Relaxed crystal structures

Sm4Pt3Zn (Pmm2), relaxed in r2SCAN:
{"group": "Pmm2", "cell": {"a": 3.887, "b": 4.499, "c": 10.772}, "sites": [["Sm", "1a", 0, 0, 0], ["Sm", "1b", 0, 0.5, 0.2853], ["Sm", "1c", 0.5, 0, 0.5028], ["Sm", "1d", 0.5, 0.5, 0.7712], ["Pt", "1a", 0, 0, 0.7272], ["Pt", "1b", 0, 0.5, 0.552], ["Pt", "1c", 0.5, 0, 0.2131], ["Zn", "1d", 0.5, 0.5, 0.0675]]}

Ti4PdCu (Cmmm), relaxed in r2SCAN:
{"group": "Cmmm", "cell": {"a": 4.138, "b": 10.972, "c": 4.136}, "sites": [["Ti", "4i", 0, 0.337, 0], ["Ti", "4j", 0, 0.1645, 0.5], ["Pd", "2a", 0, 0, 0], ["Cu", "2c", 0.5, 0, 0.5]]}

Ti4PdCu (P4/mmm), relaxed in r2SCAN:
{"group": "P4/mmm", "cell": {"a": 2.925, "c": 10.942}, "sites": [["Pd", "1a", 0, 0, 0], ["Cu", "1d", 0.5, 0.5, 0.5], ["Ti", "2h", 0.5, 0.5, 0.1694], ["Ti", "2g", 0, 0, 0.3426]]}

Ti4PdCu (P4/mmm), relaxed in OFR2:
{"group": "P4/mmm", "cell": {"a": 2.911, "c": 10.878}, "sites": [["Pd", "1a", 0, 0, 0], ["Cu", "1d", 0.5, 0.5, 0.5], ["Ti", "2h", 0.5, 0.5, 0.1691], ["Ti", "2g", 0, 0, 0.3424]]}

Li5IrZn2 (Pbam), relaxed in r2SCAN:
{"group": "Pbam", "cell": {"a": 5.31, "b": 10.411, "c": 4.185}, "sites": [["Li", "2a", 0, 0, 0], ["Li", "4g", 0.115, 0.2481, 0], ["Li", "4h", 0.1911, 0.8736, 0.5], ["Ir", "2c", 0, 0.5, 0], ["Zn", "4h", 0.1647, 0.6093, 0.5]]}

Li5IrZn2 (R-3m), relaxed in r2SCAN:
{"group": "R-3m", "cell": {"a": 4.273, "c": 22.961}, "sites": [["Ir", "3a", 0, 0, 0], ["Li", "6c", 0, 0, 0.1108], ["Li", "6c", 0, 0, 0.2617], ["Zn", "6c", 0, 0, 0.3701], ["Li", "3b", 0, 0, 0.5]]}

Y3RhGe2 (Pnma), relaxed in r2SCAN:
{"group": "Pnma", "cell": {"a": 11.679, "b": 4.194, "c": 11.298}, "sites": [["Y", "4c", 0.0546, 0.25, 0.1296], ["Y", "4c", 0.2243, 0.25, 0.8002], ["Y", "4c", 0.3799, 0.25, 0.054], ["Rh", "4c", 0.1304, 0.25, 0.371], ["Ge", "4c", 0.3113, 0.25, 0.5007], ["Ge", "4c", 0.4912, 0.25, 0.8109]]}
